Relaxed structures: P-62m TaN(10-11) on Im-3m Ra(100)

2 cells of TaN(10-11) on 2 of Ra(100), with [1-210] along [001]; the film is strained by +0.1% and −2.9% in the plane and +1.0% along its normal. The learned potential PET-MAD placed the film on the substrate, for up to three pairs of terminations. DFT then relaxed up to 6 Å on each side of the interface, with the rest of the substrate held and the rest of the film rigid, and the same atoms of each slab alone.

The interface (30 N, 10 Ra and 30 Ta atoms), relaxed in r2SCAN+rVV10:
70
Lattice="5.1969 0 0 0 10.3939 0 0 0 40.32" pbc="T T F"
Ra 0.006 0.021 7.33
Ra 0.006 5.217 7.33
Ra 2.596 2.612 10.269
Ra 2.596 7.809 10.269
Ra 0 0 12.972
Ra 0 5.197 12.972
Ra 2.611 2.487 15.709
Ra 2.581 7.868 15.722
Ra 0.015 10.338 19.281
Ra 2.73 5.05 19.387
N 0.871 4.489 21.292
N 3.479 9.678 21.284
Ta 5.069 2.865 21.882
Ta 2.478 8.067 21.879
Ta 2.46 0.721 22.249
N 0.455 0.819 22.168
N 3.058 6.015 22.162
Ta 5.063 5.918 22.266
Ta 2.49 4.032 22.635
Ta 5.092 9.231 22.624
N 3.492 2.201 23.198
N 0.901 7.403 23.198
N 0.912 3 23.722
N 3.514 8.199 23.717
Ta 5.077 1.236 24.257
Ta 2.481 6.435 24.256
N 3.035 4.443 24.7
Ta 5.065 4.439 24.683
N 0.438 9.641 24.696
Ta 2.468 9.636 24.678
Ta 2.474 2.451 25.079
Ta 5.076 7.649 25.078
N 3.505 0.683 25.65
N 0.909 5.881 25.652
N 0.906 1.477 26.174
N 3.506 6.675 26.173
Ta 2.474 4.901 26.733
Ta 5.072 10.097 26.732
N 3.034 2.909 27.141
Ta 5.063 2.91 27.143
N 0.435 8.106 27.141
Ta 2.464 8.107 27.143
Ta 2.484 0.917 27.549
Ta 5.083 6.114 27.549
N 0.908 4.335 28.108
N 3.507 9.532 28.108
N 3.508 5.139 28.638
N 0.91 10.336 28.638
Ta 2.481 3.364 29.206
Ta 5.079 8.561 29.206
Ta 5.055 1.349 29.619
N 3.037 1.378 29.614
Ta 2.457 6.546 29.619
N 0.438 6.575 29.614
Ta 5.078 4.583 30.007
Ta 2.479 9.78 30.007
N 0.902 2.806 30.558
N 3.5 8.003 30.558
N 3.489 3.628 31.102
N 0.891 8.825 31.102
Ta 2.493 1.746 31.691
Ta 5.091 6.943 31.691
Ta 2.461 5.112 32.064
Ta 5.06 10.309 32.064
N 0.467 4.986 32.166
N 3.065 10.183 32.166
Ta 5.114 2.989 32.346
Ta 2.516 8.186 32.346
N 0.849 1.36 32.959
N 3.447 6.557 32.959

The strained slab of P-62m TaN(10-11) alone (30 N and 30 Ta atoms), relaxed in r2SCAN+rVV10:
60
Lattice="5.1969 0 0 0 10.3939 0 0 0 25.6" pbc="T T F"
N 0.882 4.449 6.998
N 3.48 9.645 6.998
Ta 5.127 2.834 7.566
Ta 2.529 8.031 7.566
N 0.482 0.806 7.846
N 3.081 6.003 7.846
Ta 2.485 0.697 7.906
Ta 5.084 5.894 7.906
Ta 2.515 4.034 8.226
Ta 5.114 9.231 8.226
N 3.511 2.18 8.864
N 0.913 7.377 8.864
N 0.923 3 9.377
N 3.521 8.197 9.377
Ta 5.087 1.221 9.923
Ta 2.488 6.418 9.923
N 3.043 4.425 10.331
Ta 5.07 4.43 10.34
N 0.445 9.622 10.331
Ta 2.471 9.627 10.34
Ta 2.489 2.441 10.731
Ta 5.087 7.638 10.731
N 3.515 0.669 11.31
N 0.917 5.866 11.31
N 0.919 1.463 11.829
N 3.517 6.66 11.829
Ta 2.487 4.886 12.383
Ta 5.086 10.083 12.383
N 3.044 2.894 12.795
Ta 5.073 2.895 12.797
N 0.445 8.091 12.795
Ta 2.474 8.091 12.797
Ta 2.494 0.902 13.203
Ta 5.093 6.099 13.203
N 0.918 4.319 13.762
N 3.517 9.516 13.762
N 3.518 5.124 14.292
N 0.92 10.321 14.292
Ta 2.491 3.349 14.86
Ta 5.089 8.546 14.86
Ta 5.065 1.334 15.273
N 3.047 1.363 15.268
Ta 2.467 6.531 15.273
N 0.448 6.56 15.268
Ta 5.088 4.568 15.661
Ta 2.489 9.765 15.661
N 0.912 2.791 16.211
N 3.51 7.988 16.211
N 3.5 3.613 16.756
N 0.901 8.81 16.756
Ta 2.503 1.731 17.345
Ta 5.101 6.928 17.345
Ta 2.471 5.097 17.718
Ta 5.07 10.294 17.718
N 0.477 4.971 17.82
N 3.075 10.168 17.82
Ta 5.124 2.974 18
Ta 2.526 8.171 18
N 0.859 1.345 18.613
N 3.458 6.542 18.613
